Relaxed structures from a DFT study of perovskite SrTiO3 with 1 Hf for Ti in 4 formula units; (001) film at +3% biaxial strain

They can include metastable forms, forms that only their symmetry keeps from distorting, and reference structures, such as a clean host or a free molecule. Many lattices were held, and may come from another functional. Learned potentials proposed many of the starting structures, and made any amorphous part.

A crystal, started in the perovskite structure (HfSr4Ti3O12), relaxed in PBEsol while clamped as a (001) film:
{"group": "P2", "cell": {"a": 5.742, "b": 5.742, "c": 7.702, "beta": 90.07}, "sites": [["Hf", "1d", 0.5, 0.507, 0.5], ["O", "2e", 0.0498, 0.9852, 0.7515], ["O", "2e", 0.241, 0.2402, 0.0268], ["O", "2e", 0.2419, 0.239, 0.473], ["O", "2e", 0.2451, 0.7513, 0.4738], ["O", "2e", 0.2581, 0.7414, 0.0249], ["O", "2e", 0.4453, 0.4743, 0.7601], ["Sr", "2e", 0.0014, 0.5219, 0.7544], ["Sr", "2e", 0.4993, 0.0181, 0.7545], ["Ti", "1a", 0, 0.031, 0], ["Ti", "1b", 0, 0.0107, 0.5], ["Ti", "1c", 0.5, 0.5305, 0]]}

A crystal, started in the perovskite structure (HfSr4Ti3O12), relaxed in r2SCAN+rVV10 while clamped as a (001) film:
{"group": "P2", "cell": {"a": 5.747, "b": 5.747, "c": 7.722, "beta": 90.07}, "sites": [["Hf", "1d", 0.5, 0.5061, 0.5], ["O", "2e", 0.0459, 0.9871, 0.7514], ["O", "2e", 0.2411, 0.2403, 0.0244], ["O", "2e", 0.2419, 0.2401, 0.4754], ["O", "2e", 0.2453, 0.7522, 0.476], ["O", "2e", 0.2579, 0.7417, 0.023], ["O", "2e", 0.4498, 0.4774, 0.7598], ["Sr", "2e", 0.0017, 0.5184, 0.7542], ["Sr", "2e", 0.4989, 0.016, 0.7543], ["Ti", "1a", 0, 0.0299, 0], ["Ti", "1b", 0, 0.0092, 0.5], ["Ti", "1c", 0.5, 0.53, 0]]}

A crystal, started in the perovskite structure (HfSr4Ti3O12), relaxed in LDA while clamped as a (001) film:
{"group": "P2", "cell": {"a": 5.685, "b": 5.685, "c": 7.632, "beta": 90.06}, "sites": [["Hf", "1d", 0.5, 0.5063, 0.5], ["O", "2e", 0.0522, 0.9855, 0.7516], ["O", "2e", 0.2416, 0.2403, 0.4711], ["O", "2e", 0.2418, 0.2419, 0.0279], ["O", "2e", 0.2448, 0.7531, 0.4721], ["O", "2e", 0.2572, 0.7431, 0.0259], ["O", "2e", 0.4423, 0.4741, 0.7602], ["Sr", "2e", 0.0006, 0.5193, 0.7548], ["Sr", "2e", 0.4999, 0.0171, 0.7549], ["Ti", "1a", 0, 0.0286, 0], ["Ti", "1b", 0, 0.009, 0.5], ["Ti", "1c", 0.5, 0.5285, 0]]}
